Relaxed surfaces of Cu2NiO3 (Pmmn)

Miller indices refer to the conventional cell with roughly a = 4.0 Å, b = 9.3 Å, c = 3.1 Å. A slab's termination, or an adsorbate's site, needn't be the most stable one. Unless it was free, the lattice is the bulk crystal's, which may come from another functional.

A (100) slab (16 Cu, 8 Ni and 24 O atoms), relaxed in RPBE:
48
Lattice="3.2686 0 0 0 9.6461 0 0 0 28.3302" pbc="T T F"
Cu 2.682 5.583 7.025
Cu 2.682 8.886 7.025
O 0.073 1.039 7.066
Ni 1.867 2.412 7.102
O 0.073 3.784 7.066
O 1.789 7.235 7.089
Cu 0.439 0.832 9.043
Cu 0.439 3.991 9.043
Ni 1.381 7.235 9.036
O 1.531 2.412 9.105
O 3.105 5.843 9.182
O 3.105 8.627 9.182
O 0.278 0.989 11.102
Ni 1.989 2.412 11.117
O 0.278 3.834 11.102
Cu 2.85 5.678 11.14
O 1.724 7.235 11.126
Cu 2.85 8.791 11.14
Cu 0.554 0.841 13.142
O 1.679 2.412 13.146
Cu 0.554 3.982 13.142
O 3.062 5.807 13.143
Ni 1.347 7.235 13.142
O 3.062 8.662 13.143
O 0.297 0.984 15.188
Ni 2.012 2.412 15.189
O 0.297 3.839 15.188
Cu 2.805 5.664 15.188
O 1.68 7.235 15.184
Cu 2.805 8.805 15.188
Cu 0.509 0.855 17.19
O 1.635 2.412 17.205
Cu 0.509 3.968 17.19
O 3.081 5.812 17.228
Ni 1.37 7.235 17.213
O 3.081 8.657 17.228
O 0.254 1.02 19.148
O 0.254 3.803 19.148
O 1.829 7.235 19.225
Ni 1.978 2.412 19.294
Cu 2.92 5.655 19.288
Cu 2.92 8.814 19.288
O 1.571 2.412 21.242
Ni 1.492 7.235 21.228
Cu 0.677 0.76 21.305
Cu 0.677 4.063 21.305
O 0.018 5.862 21.264
O 0.018 8.607 21.264

A (100) slab with H added as an adsorbate (32 Cu, 1 H, 16 Ni and 48 O atoms, net moment 1.3 μB), relaxed in RPBE with the first 48 atoms held:
97
Lattice="6.5372 0 0 0 9.6461 0 0 0 28.3302" pbc="T T F"
O 0.073 1.039 5.816
O 3.341 1.039 5.816
O 0.073 3.784 5.816
O 3.341 3.784 5.816
Cu 2.682 5.583 5.775
Cu 5.951 5.583 5.775
O 1.789 7.235 5.839
O 5.057 7.235 5.839
Cu 2.682 8.886 5.775
Cu 5.951 8.886 5.775
Ni 1.867 2.412 5.852
Ni 5.136 2.412 5.852
Cu 0.439 0.832 7.793
Cu 3.708 0.832 7.793
Cu 0.439 3.991 7.793
Cu 3.708 3.991 7.793
Ni 1.381 7.235 7.786
Ni 4.649 7.235 7.786
O 1.531 2.412 7.855
O 4.799 2.412 7.855
O 3.105 5.843 7.932
O 6.374 5.843 7.932
O 3.105 8.627 7.932
O 6.374 8.627 7.932
O 0.278 0.989 9.852
O 3.546 0.989 9.852
Ni 1.989 2.412 9.867
Ni 5.258 2.412 9.867
O 0.278 3.834 9.852
O 3.546 3.834 9.852
Cu 2.85 5.678 9.89
Cu 6.119 5.678 9.89
O 1.724 7.235 9.876
O 4.993 7.235 9.876
Cu 2.85 8.791 9.89
Cu 6.119 8.791 9.89
Cu 0.554 0.841 11.892
Cu 3.823 0.841 11.892
O 1.679 2.412 11.896
O 4.947 2.412 11.896
Cu 0.554 3.982 11.892
Cu 3.823 3.982 11.892
O 3.062 5.807 11.893
O 6.331 5.807 11.893
Ni 1.347 7.235 11.892
Ni 4.616 7.235 11.892
O 3.062 8.662 11.893
O 6.331 8.662 11.893
O 0.292 0.978 13.932
O 3.576 0.978 13.932
Ni 2.017 2.412 13.913
Ni 5.282 2.412 13.937
O 0.292 3.845 13.932
O 3.576 3.845 13.932
Cu 2.814 5.67 13.944
Cu 6.078 5.666 13.949
O 1.684 7.235 13.94
O 4.956 7.235 13.948
Cu 2.814 8.8 13.944
Cu 6.078 8.803 13.949
Cu 0.511 0.86 15.936
Cu 3.773 0.853 15.941
O 1.661 2.412 15.877
Cu 0.511 3.963 15.936
Cu 3.773 3.97 15.941
O 4.903 2.412 15.95
O 3.094 5.82 15.986
O 6.363 5.818 16.006
Ni 1.378 7.235 15.975
Ni 4.677 7.235 15.987
O 3.094 8.649 15.986
O 6.363 8.652 16.006
O 3.464 1.034 17.888
O 0.311 1.065 17.903
Ni 1.944 2.412 17.919
O 0.311 3.758 17.903
O 3.464 3.789 17.888
Ni 5.268 2.412 18.036
Cu 2.907 5.656 18.043
O 1.813 7.235 18.008
O 5.147 7.235 17.977
Cu 2.907 8.814 18.043
Cu 6.23 5.613 18.072
Cu 6.23 8.856 18.072
O 4.742 2.412 19.957
O 3.331 5.9 20.018
Ni 1.474 7.235 20.001
Ni 4.791 7.235 20.009
O 3.331 8.569 20.018
Cu 3.98 0.712 20.051
Cu 3.98 4.111 20.051
O 6.427 5.919 20.068
O 6.427 8.55 20.068
Cu 0.155 0.664 20.649
Cu 0.155 4.159 20.649
O 0.727 2.412 21.209
H 1.456 2.412 21.846

A (100) slab (32 Cu, 16 Ni and 48 O atoms, net moment 0.1 μB), relaxed in RPBE with the first 48 atoms held:
96
Lattice="6.5372 0 0 0 9.6461 0 0 0 28.3302" pbc="T T F"
O 0.073 1.039 5.816
O 3.341 1.039 5.816
O 0.073 3.784 5.816
O 3.341 3.784 5.816
Cu 2.682 5.583 5.775
Cu 5.951 5.583 5.775
O 1.789 7.235 5.839
O 5.057 7.235 5.839
Cu 2.682 8.886 5.775
Cu 5.951 8.886 5.775
Ni 1.867 2.412 5.852
Ni 5.136 2.412 5.852
Cu 0.439 0.832 7.793
Cu 3.708 0.832 7.793
Cu 0.439 3.991 7.793
Cu 3.708 3.991 7.793
Ni 1.381 7.235 7.786
Ni 4.649 7.235 7.786
O 1.531 2.412 7.855
O 4.799 2.412 7.855
O 3.105 5.843 7.932
O 6.374 5.843 7.932
O 3.105 8.627 7.932
O 6.374 8.627 7.932
O 0.278 0.989 9.852
O 3.546 0.989 9.852
Ni 1.989 2.412 9.867
Ni 5.258 2.412 9.867
O 0.278 3.834 9.852
O 3.546 3.834 9.852
Cu 2.85 5.678 9.89
Cu 6.119 5.678 9.89
O 1.724 7.235 9.876
O 4.993 7.235 9.876
Cu 2.85 8.791 9.89
Cu 6.119 8.791 9.89
Cu 0.554 0.841 11.892
Cu 3.823 0.841 11.892
O 1.679 2.412 11.896
O 4.947 2.412 11.896
Cu 0.554 3.982 11.892
Cu 3.823 3.982 11.892
O 3.062 5.807 11.893
O 6.331 5.807 11.893
Ni 1.347 7.235 11.892
Ni 4.616 7.235 11.892
O 3.062 8.662 11.893
O 6.331 8.662 11.893
O 0.298 0.984 13.938
O 3.566 0.984 13.938
Ni 2.012 2.412 13.939
Ni 5.281 2.412 13.939
O 0.298 3.839 13.938
O 3.566 3.839 13.938
Cu 2.804 5.664 13.939
Cu 6.073 5.664 13.939
O 1.679 7.235 13.934
O 4.948 7.235 13.934
Cu 2.804 8.805 13.939
Cu 6.073 8.805 13.939
Cu 0.509 0.855 15.941
Cu 3.777 0.855 15.941
Cu 0.509 3.968 15.941
Cu 3.777 3.968 15.941
O 1.635 2.412 15.955
O 4.904 2.412 15.955
O 3.081 5.812 15.98
O 6.349 5.811 15.979
Ni 1.369 7.235 15.964
Ni 4.638 7.235 15.964
O 3.081 8.657 15.98
O 6.349 8.658 15.979
O 0.253 1.02 17.9
O 3.522 1.019 17.899
O 0.253 3.804 17.9
O 3.522 3.804 17.899
Ni 1.977 2.412 18.044
Ni 5.246 2.412 18.044
Cu 2.92 5.656 18.038
Cu 6.188 5.656 18.038
O 1.828 7.235 17.976
O 5.097 7.235 17.976
Cu 2.92 8.813 18.038
Cu 6.188 8.813 18.038
O 1.567 2.412 19.993
O 4.837 2.412 19.993
O 0.017 5.863 20.013
O 3.287 5.863 20.012
Ni 1.49 7.235 19.978
Ni 4.76 7.235 19.979
O 0.017 8.606 20.013
O 3.287 8.606 20.012
Cu 0.674 0.76 20.055
Cu 3.944 0.76 20.054
Cu 0.674 4.063 20.055
Cu 3.944 4.063 20.054
